Relaxed structures: Ccce AuSn4(001) on P63/mmc Sr(0001)

3 cells of AuSn4(001) on 7 of Sr(0001), with [310] along [5-4-10]; the film is strained by +0.0% and −4.2% in the plane and +2.4% along its normal. The learned potential PET-MAD placed the film on the substrate, for up to three pairs of terminations. DFT then relaxed up to 6 Å on each side of the interface, with the rest of the substrate held and the rest of the film rigid, and the same atoms of each slab alone.

The interface (12 Au, 48 Sn and 28 Sr atoms), relaxed in r2SCAN+rVV10:
88
Lattice="-2.1377 11.1079 0 -8.5509 -7.4053 0 0 0 38.4" pbc="T T F"
Sr -8.542 -4.934 6.633
Sr -6.404 -1.231 6.633
Sr -2.129 -1.231 6.633
Sr -8.542 2.471 6.633
Sr -4.266 2.471 6.633
Sr -6.404 6.174 6.633
Sr -2.129 6.174 6.633
Sr -8.543 -2.46 10.082
Sr -4.267 -2.46 10.082
Sr -6.405 1.243 10.082
Sr -2.13 1.243 10.082
Sr -8.543 4.946 10.082
Sr -4.267 4.946 10.082
Sr -2.13 8.648 10.082
Sr -8.617 -4.913 13.22
Sr -6.247 6.216 13.406
Sr -2.12 -1.282 13.596
Sr -4.366 2.468 13.569
Sr -6.37 -1.32 13.917
Sr -8.563 2.621 13.879
Sr -2.034 6.099 13.85
Sr -6.491 -5.076 16.47
Sr -1.932 1.538 16.685
Sr -4.441 4.926 17.166
Sr -2.555 9.105 17.518
Sr -4.372 -1.769 17.988
Sn -4.31 1.907 18.871
Sr -7.467 3.105 18.873
Sr -8.688 -2.774 18.992
Sn -8.163 -6.216 19.053
Sn -5.352 -4.594 19.516
Sn -6.545 0.122 19.812
Sn -4.203 6.817 19.757
Sn -2.208 -0.127 19.911
Sn -9.612 0.23 19.922
Au -3.997 4.081 20.619
Au -10.07 2.787 20.828
Au -6.015 -2.31 20.917
Sn -1.678 2.456 21.25
Sn -3.192 -2.447 21.757
Sn -6.469 4.894 21.755
Sn -7.509 2.038 22.009
Sn -8.761 -1.672 22.129
Sn -3.427 5.75 22.846
Sn -7.837 -6.584 22.95
Sn -5.555 -0.358 22.918
Sn -2.237 8.444 22.903
Sn -6.401 -4.023 23.023
Sn -4.264 2.336 22.952
Au -1.736 1.603 24.047
Au -5.95 6.507 24.006
Au -8.175 0.317 24.064
Sn -7.804 -2.315 25.108
Sn -4.23 -1.952 25.11
Sn -1.391 -1.081 25.108
Sn -8.505 2.985 25.11
Sn -5.667 3.856 25.108
Sn -2.092 4.219 25.11
Sn -8.505 -5.657 26.246
Sn -5.668 -4.788 26.241
Sn -9.943 0.149 26.241
Sn -6.368 0.514 26.246
Sn -3.53 1.383 26.241
Sn -4.23 6.685 26.246
Au -6.017 -2.135 27.353
Au -10.292 2.802 27.353
Au -3.879 4.036 27.353
Sn -3.496 -2.787 28.38
Sn -8.539 -1.476 28.375
Sn -2.126 -0.241 28.375
Sn -7.771 2.15 28.38
Sn -1.358 3.384 28.38
Sn -6.401 4.695 28.375
Sn -7.659 -6.615 29.704
Sn -6.5 -3.83 29.699
Sn -5.521 -0.445 29.704
Sn -4.362 2.341 29.699
Sn -3.383 5.727 29.704
Sn -2.225 8.512 29.699
Au -8.148 0.334 30.422
Au -1.734 1.568 30.422
Au -6.01 6.505 30.422
Sn -4.344 -2.256 31.758
Sn -7.673 -2.019 31.756
Sn -1.259 -0.785 31.756
Sn -8.62 2.681 31.758
Sn -2.206 3.915 31.758
Sn -5.535 4.152 31.756

The strained slab of Ccce AuSn4(001) alone (12 Au and 48 Sn atoms), relaxed in r2SCAN+rVV10:
60
Lattice="-2.1377 11.1079 0 -8.5509 -7.4053 0 0 0 25.6" pbc="T T F"
Sn -5.458 -4.41 6.745
Sn -6.903 0.04 6.687
Sn -2.951 1.931 6.678
Sn -8.435 -5.899 6.833
Sn -9.976 0.46 6.822
Sn -4.4 6.376 6.751
Au -6.014 -2.118 8.104
Au -10.276 2.831 8.135
Au -3.852 4.074 8.105
Sn -3.365 -2.88 8.837
Sn -2.234 -0.049 8.783
Sn -7.632 2.005 8.8
Sn -6.5 4.837 8.823
Sn -8.684 -1.317 8.871
Sn -1.184 3.274 8.891
Sn -5.638 -0.302 10.136
Sn -4.247 2.238 10.119
Sn -7.791 -6.463 10.178
Sn -6.367 -3.946 10.156
Sn -3.516 5.881 10.176
Sn -2.093 8.398 10.159
Au -8.14 0.348 11.221
Au -1.753 1.569 11.221
Au -6.015 6.513 11.224
Sn -7.801 -2.31 12.294
Sn -4.227 -1.946 12.296
Sn -1.388 -1.076 12.294
Sn -8.502 2.991 12.296
Sn -5.663 3.861 12.294
Sn -2.089 4.225 12.296
Sn -8.502 -5.652 13.432
Sn -5.664 -4.782 13.427
Sn -9.94 0.155 13.427
Sn -6.364 0.519 13.432
Sn -3.527 1.389 13.427
Sn -4.226 6.691 13.432
Au -6.013 -2.13 14.539
Au -10.289 2.807 14.539
Au -3.876 4.042 14.539
Sn -3.493 -2.781 15.566
Sn -8.535 -1.47 15.56
Sn -2.122 -0.236 15.56
Sn -7.768 2.156 15.566
Sn -1.355 3.39 15.566
Sn -6.398 4.701 15.56
Sn -7.655 -6.61 16.89
Sn -6.497 -3.825 16.885
Sn -5.518 -0.439 16.89
Sn -4.359 2.346 16.885
Sn -3.38 5.732 16.89
Sn -2.221 8.517 16.885
Au -8.144 0.339 17.608
Au -1.731 1.574 17.608
Au -6.007 6.51 17.608
Sn -4.341 -2.251 18.944
Sn -7.669 -2.014 18.942
Sn -1.256 -0.779 18.942
Sn -8.616 2.686 18.944
Sn -2.203 3.921 18.944
Sn -5.531 4.158 18.942
